Relaxed structures: Pm-3m ScAl3(100) on Fm-3m Rb2O(111)

6 cells of ScAl3(100) on 5 of Rb2O(111), with [001] along [1-21]; the film is strained by +0.7% and −3.1% in the plane and +1.0% along its normal. The learned potential PET-MAD placed the film on the substrate, for up to three pairs of terminations. DFT then relaxed up to 6 Å on each side of the interface, with the rest of the substrate held and the rest of the film rigid, and the same atoms of each slab alone.

The interface (54 Al, 25 O, 50 Rb and 18 Sc atoms), relaxed in r2SCAN+rVV10:
147
Lattice="0 8.2129 0 -11.8543 -4.1064 0 0 0 44.8" pbc="T T F"
Rb -9.478 -2.742 6.503
Rb -11.849 1.365 6.503
Rb -7.107 1.365 6.503
Rb -2.366 1.365 6.503
Rb -4.736 5.471 6.503
O -7.119 -1.369 7.672
O -9.49 2.737 7.672
O -4.748 2.737 7.672
O -0.007 2.737 7.672
O -2.377 6.844 7.672
Rb -9.48 -0.002 8.62
Rb -4.739 -0.002 8.62
Rb -11.851 4.105 8.62
Rb -7.11 4.105 8.62
Rb -2.368 4.105 8.62
Rb -7.112 -1.37 10.585
Rb -9.483 2.737 10.585
Rb -4.742 2.737 10.585
Rb 0 2.737 10.585
Rb -2.371 6.843 10.585
O -9.483 0 11.566
O -4.742 0 11.566
O 0 0 11.566
O -7.113 4.106 11.566
O -2.371 4.106 11.566
Rb -9.483 -2.738 12.534
Rb -7.113 1.369 12.534
Rb -2.371 1.369 12.534
Rb -4.742 5.475 12.534
Rb 0 5.475 12.534
Rb -9.483 0 14.47
Rb -4.742 0 14.47
Rb 0 0 14.47
Rb -7.113 4.106 14.47
Rb -2.371 4.106 14.47
O -9.483 -2.738 15.438
O -7.113 1.369 15.438
O -2.371 1.369 15.438
O -4.742 5.475 15.438
O 0 5.475 15.438
Rb -7.113 -1.369 16.406
Rb -9.483 2.738 16.406
Rb -4.742 2.738 16.406
Rb 0 2.738 16.406
Rb -2.371 6.844 16.406
Rb -9.483 -2.738 18.342
Rb -7.113 1.369 18.342
Rb -2.371 1.369 18.342
Rb -4.742 5.475 18.342
Rb 0 5.475 18.342
O -7.113 -1.369 19.31
O -9.483 2.738 19.31
O -4.742 2.738 19.31
O 0 2.738 19.31
O -2.371 6.844 19.31
Rb -11.847 -4.089 20.307
Rb -9.487 -0.011 20.322
Rb -4.733 0.004 20.311
Rb -7.119 4.117 20.305
Rb -2.373 4.099 20.312
Rb -7.082 -1.355 22.322
Rb -9.486 2.742 22.284
Rb -4.777 2.751 22.307
Rb -2.339 6.846 22.288
Rb -0.02 2.749 22.354
O -9.473 0.019 23.096
O -4.709 0.01 23.088
O -11.838 4.106 23.087
O -7.136 4.119 23.088
O -2.4 4.12 23.088
Rb -9.457 -2.738 24.371
Rb -11.811 1.401 24.443
Rb -7.174 1.383 24.44
Rb -2.453 1.358 24.399
Rb -4.661 5.487 24.408
Al -7.584 -0.685 27.949
Al -9.56 1.379 27.918
Al -5.597 1.379 27.941
Al -7.589 3.438 27.949
Al -1.669 5.486 27.936
Al -9.563 -2.725 27.995
Al -11.54 -0.686 27.957
Al -3.628 -0.676 27.954
Al -1.648 1.381 27.983
Al -11.536 3.44 27.951
Al -3.638 3.429 27.952
Al -5.621 5.487 27.973
Al -9.56 -0.675 30.006
Al -5.61 -0.677 30.005
Al -9.56 3.426 30.006
Al -5.61 3.428 30.006
Al -1.658 3.431 30.008
Al -1.658 7.534 30.007
Sc -11.537 -2.731 30.075
Sc -11.536 1.376 30.051
Sc -7.586 1.376 30.051
Sc -3.635 1.376 30.065
Sc -7.584 5.482 30.072
Sc -3.633 5.482 30.062
Al -9.56 -2.73 32.125
Al -11.536 -0.675 32.109
Al -7.585 -0.675 32.109
Al -3.634 -0.678 32.109
Al -9.561 1.376 32.116
Al -5.611 1.376 32.119
Al -1.659 1.376 32.123
Al -11.536 3.427 32.109
Al -7.585 3.427 32.108
Al -3.634 3.429 32.109
Al -5.608 5.482 32.122
Al -1.657 5.482 32.118
Sc -11.537 -2.731 34.172
Al -9.56 -0.677 34.172
Al -5.608 -0.677 34.172
Sc -11.537 1.375 34.172
Sc -7.585 1.375 34.172
Sc -3.634 1.375 34.172
Al -9.56 3.429 34.172
Al -5.608 3.429 34.172
Al -1.657 3.429 34.172
Sc -7.585 5.482 34.172
Sc -3.634 5.482 34.172
Al -1.657 7.536 34.172
Al -9.561 -2.726 36.254
Al -11.537 -0.676 36.255
Al -7.585 -0.676 36.255
Al -3.634 -0.676 36.255
Al -9.561 1.381 36.254
Al -5.609 1.381 36.254
Al -1.658 1.381 36.254
Al -11.537 3.43 36.255
Al -7.585 3.43 36.255
Al -3.634 3.43 36.255
Al -5.609 5.487 36.254
Al -1.658 5.487 36.254
Sc -11.539 -2.73 38.284
Al -9.563 -0.675 38.3
Al -5.612 -0.675 38.3
Sc -11.539 1.377 38.284
Sc -7.587 1.377 38.284
Sc -3.636 1.377 38.284
Al -9.563 3.432 38.3
Al -5.612 3.432 38.3
Al -1.66 3.432 38.3
Sc -7.587 5.483 38.284
Sc -3.636 5.483 38.284
Al -1.66 7.538 38.3

The strained slab of Pm-3m ScAl3(100) alone (54 Al and 18 Sc atoms), relaxed in r2SCAN+rVV10:
72
Lattice="0 8.2129 0 -11.8543 -4.1064 0 0 0 24" pbc="T T F"
Al -9.557 -2.725 6.816
Al -11.533 -0.672 6.836
Al -7.582 -0.672 6.836
Al -3.631 -0.672 6.836
Al -9.557 1.382 6.816
Al -5.606 1.382 6.816
Al -1.655 1.382 6.816
Al -11.533 3.434 6.836
Al -7.582 3.434 6.836
Al -3.631 3.434 6.836
Al -5.606 5.488 6.816
Al -1.655 5.488 6.816
Sc -11.533 -2.725 8.937
Al -9.557 -0.672 8.882
Al -5.606 -0.672 8.882
Sc -11.533 1.381 8.937
Sc -7.582 1.381 8.937
Sc -3.63 1.381 8.937
Al -9.557 3.434 8.882
Al -5.606 3.434 8.882
Al -1.654 3.434 8.882
Sc -7.582 5.488 8.937
Sc -3.63 5.488 8.937
Al -1.654 7.541 8.882
Al -9.557 -2.725 11
Al -11.533 -0.672 10.986
Al -7.581 -0.672 10.986
Al -3.63 -0.672 10.986
Al -9.557 1.381 11
Al -5.605 1.381 11
Al -1.654 1.381 11
Al -11.533 3.434 10.986
Al -7.581 3.434 10.986
Al -3.63 3.434 10.986
Al -5.605 5.487 11
Al -1.654 5.488 11
Sc -11.533 -2.726 13.053
Al -9.556 -0.672 13.053
Al -5.604 -0.672 13.053
Sc -11.533 1.381 13.053
Sc -7.581 1.381 13.053
Sc -3.63 1.381 13.053
Al -9.556 3.435 13.053
Al -5.604 3.434 13.053
Al -1.653 3.434 13.053
Sc -7.581 5.487 13.053
Sc -3.63 5.487 13.053
Al -1.653 7.541 13.053
Al -9.557 -2.72 15.135
Al -11.533 -0.671 15.136
Al -7.581 -0.671 15.136
Al -3.63 -0.671 15.136
Al -9.557 1.386 15.135
Al -5.605 1.386 15.135
Al -1.654 1.386 15.135
Al -11.533 3.436 15.136
Al -7.581 3.436 15.136
Al -3.63 3.436 15.136
Al -5.605 5.492 15.135
Al -1.654 5.492 15.135
Sc -11.535 -2.724 17.165
Al -9.559 -0.669 17.181
Al -5.608 -0.67 17.181
Sc -11.535 1.382 17.165
Sc -7.583 1.382 17.165
Sc -3.632 1.382 17.165
Al -9.559 3.437 17.181
Al -5.608 3.437 17.181
Al -1.656 3.437 17.181
Sc -7.583 5.488 17.165
Sc -3.632 5.488 17.165
Al -1.656 7.543 17.181

The interface (54 Al, 25 O, 50 Rb and 18 Sc atoms), relaxed in r2SCAN+rVV10:
147
Lattice="0 8.2129 0 -11.8543 -4.1064 0 0 0 44.8" pbc="T T F"
Rb -9.478 -2.742 6.626
Rb -11.849 1.365 6.626
Rb -7.107 1.365 6.626
Rb -2.366 1.365 6.626
Rb -4.736 5.471 6.626
O -7.119 -1.369 7.795
O -9.49 2.737 7.795
O -4.748 2.737 7.795
O -0.007 2.737 7.795
O -2.377 6.844 7.795
Rb -9.48 -0.002 8.743
Rb -4.739 -0.002 8.743
Rb -11.851 4.105 8.743
Rb -7.11 4.105 8.743
Rb -2.368 4.105 8.743
Rb -7.112 -1.37 10.708
Rb -9.483 2.737 10.708
Rb -4.742 2.737 10.708
Rb 0 2.737 10.708
Rb -2.371 6.843 10.708
O -9.483 0 11.689
O -4.742 0 11.689
O 0 0 11.689
O -7.113 4.106 11.689
O -2.371 4.106 11.689
Rb -9.483 -2.738 12.657
Rb -7.113 1.369 12.657
Rb -2.371 1.369 12.657
Rb -4.742 5.475 12.657
Rb 0 5.475 12.657
Rb -9.483 0 14.593
Rb -4.742 0 14.593
Rb 0 0 14.593
Rb -7.113 4.106 14.593
Rb -2.371 4.106 14.593
O -9.483 -2.738 15.561
O -7.113 1.369 15.561
O -2.371 1.369 15.561
O -4.742 5.475 15.561
O 0 5.475 15.561
Rb -7.113 -1.369 16.529
Rb -9.483 2.738 16.529
Rb -4.742 2.738 16.529
Rb 0 2.738 16.529
Rb -2.371 6.844 16.529
Rb -9.483 -2.738 18.465
Rb -7.113 1.369 18.465
Rb -2.371 1.369 18.465
Rb -4.742 5.475 18.465
Rb 0 5.475 18.465
O -7.113 -1.369 19.433
O -9.483 2.738 19.433
O -4.742 2.738 19.433
O 0 2.738 19.433
O -2.371 6.844 19.433
Rb -11.852 -4.103 20.421
Rb -9.483 0.008 20.388
Rb -4.741 0.006 20.408
Rb -7.114 4.111 20.405
Rb -2.368 4.114 20.389
Rb -11.852 -1.337 22.361
Rb -7.122 -1.349 22.357
Rb -9.475 2.739 22.375
Rb -4.729 2.764 22.358
Rb -2.374 6.849 22.369
O -9.47 0.004 23.153
O -4.737 0.007 23.2
O -7.113 4.11 23.195
O -2.371 4.115 23.156
O 0.001 8.211 23.233
Rb -9.499 -2.697 24.332
Rb -7.071 1.425 24.347
Rb -2.356 1.409 24.332
Rb -4.77 5.546 24.344
Rb -0.002 5.544 24.373
Sc -4.013 -0.094 27.835
Sc -7.939 4.008 27.837
Sc -0.05 8.126 27.815
Sc -7.962 -0.109 27.869
Al -9.929 1.959 27.942
Sc -3.993 3.993 27.871
Sc -0.05 3.99 27.9
Al -2.026 6.065 27.938
Al -9.926 -2.157 28
Al -5.979 1.947 27.991
Al -2.026 1.95 28.002
Al -5.975 6.058 27.979
Al -7.95 -2.157 29.924
Al -9.925 -0.094 29.929
Al -5.974 -0.102 29.923
Al -2.024 -0.105 29.911
Al -4.003 1.948 29.927
Al -0.049 1.943 29.929
Al -7.958 1.958 29.917
Al -9.929 4.001 29.912
Al -5.979 4.007 29.923
Al -2.029 4.013 29.929
Al -3.996 6.066 29.914
Al -0.05 6.072 29.909
Al -9.928 -2.152 32.003
Sc -7.953 -0.097 31.994
Sc -4.001 -0.099 31.997
Al -9.929 1.958 32.002
Al -5.977 1.956 32.002
Al -2.025 1.954 32.003
Sc -7.952 4.008 31.997
Sc -4.001 4.01 31.993
Sc -0.05 4.011 31.989
Al -5.977 6.062 32.002
Al -2.026 6.065 32.001
Sc -0.05 8.114 31.998
Al -7.955 -2.151 34.06
Al -9.926 -0.096 34.058
Al -5.975 -0.096 34.058
Al -2.024 -0.096 34.058
Al -7.955 1.956 34.06
Al -4.003 1.956 34.06
Al -0.052 1.956 34.06
Al -9.926 4.011 34.058
Al -5.975 4.011 34.058
Al -2.024 4.011 34.058
Al -4.003 6.062 34.06
Al -0.052 6.062 34.06
Sc -7.954 -0.098 36.1
Sc -4.003 -0.098 36.1
Sc -7.954 4.009 36.1
Sc -4.003 4.009 36.1
Sc -0.051 4.009 36.1
Sc -0.051 8.115 36.1
Al -9.928 -2.149 36.16
Al -9.928 1.957 36.16
Al -5.977 1.957 36.16
Al -2.026 1.957 36.16
Al -5.977 6.064 36.16
Al -2.026 6.064 36.16
Al -7.953 -2.151 38.224
Al -9.93 -0.094 38.236
Al -5.978 -0.094 38.236
Al -2.027 -0.094 38.236
Al -7.953 1.956 38.224
Al -4.002 1.956 38.224
Al -0.051 1.956 38.224
Al -9.93 4.012 38.236
Al -5.978 4.012 38.236
Al -2.027 4.012 38.236
Al -4.002 6.062 38.224
Al -0.051 6.062 38.224

The strained slab of Pm-3m ScAl3(100) alone (54 Al and 18 Sc atoms), relaxed in r2SCAN+rVV10:
72
Lattice="0 8.2129 0 -11.8543 -4.1064 0 0 0 24" pbc="T T F"
Sc -7.95 -0.085 6.776
Sc -3.999 -0.084 6.776
Sc -7.95 4.022 6.776
Sc -3.999 4.022 6.776
Sc -0.047 4.022 6.776
Sc -0.047 8.129 6.776
Al -9.926 -2.138 6.911
Al -9.926 1.969 6.911
Al -5.974 1.969 6.911
Al -2.023 1.969 6.911
Al -5.974 6.075 6.911
Al -2.023 6.075 6.911
Al -7.95 -2.138 8.857
Al -9.926 -0.085 8.858
Al -5.974 -0.085 8.858
Al -2.023 -0.085 8.858
Al -7.95 1.969 8.857
Al -3.999 1.969 8.857
Al -0.047 1.969 8.857
Al -9.926 4.022 8.858
Al -5.974 4.022 8.858
Al -2.023 4.022 8.858
Al -3.999 6.075 8.857
Al -0.047 6.075 8.857
Al -9.926 -2.138 10.945
Sc -7.95 -0.085 10.939
Sc -3.999 -0.085 10.939
Al -9.926 1.968 10.945
Al -5.975 1.968 10.945
Al -2.023 1.968 10.945
Sc -7.95 4.021 10.939
Sc -3.999 4.021 10.939
Sc -0.047 4.021 10.939
Al -5.975 6.075 10.945
Al -2.023 6.075 10.945
Sc -0.047 8.128 10.939
Al -7.952 -2.139 13.005
Al -9.924 -0.084 13.003
Al -5.973 -0.084 13.003
Al -2.021 -0.084 13.003
Al -7.952 1.967 13.005
Al -4.001 1.967 13.005
Al -0.05 1.967 13.005
Al -9.924 4.022 13.003
Al -5.973 4.022 13.003
Al -2.021 4.022 13.003
Al -4.001 6.074 13.005
Al -0.05 6.074 13.005
Sc -7.952 -0.086 15.045
Sc -4 -0.086 15.045
Sc -7.952 4.02 15.045
Sc -4 4.02 15.045
Sc -0.049 4.02 15.045
Sc -0.049 8.127 15.045
Al -9.926 -2.138 15.105
Al -9.926 1.969 15.105
Al -5.975 1.969 15.105
Al -2.023 1.969 15.105
Al -5.975 6.075 15.105
Al -2.023 6.075 15.105
Al -7.951 -2.139 17.169
Al -9.927 -0.083 17.181
Al -5.976 -0.083 17.181
Al -2.025 -0.083 17.181
Al -7.951 1.967 17.169
Al -4 1.967 17.169
Al -0.048 1.967 17.169
Al -9.927 4.024 17.181
Al -5.976 4.024 17.181
Al -2.025 4.024 17.181
Al -4 6.073 17.169
Al -0.048 6.073 17.169
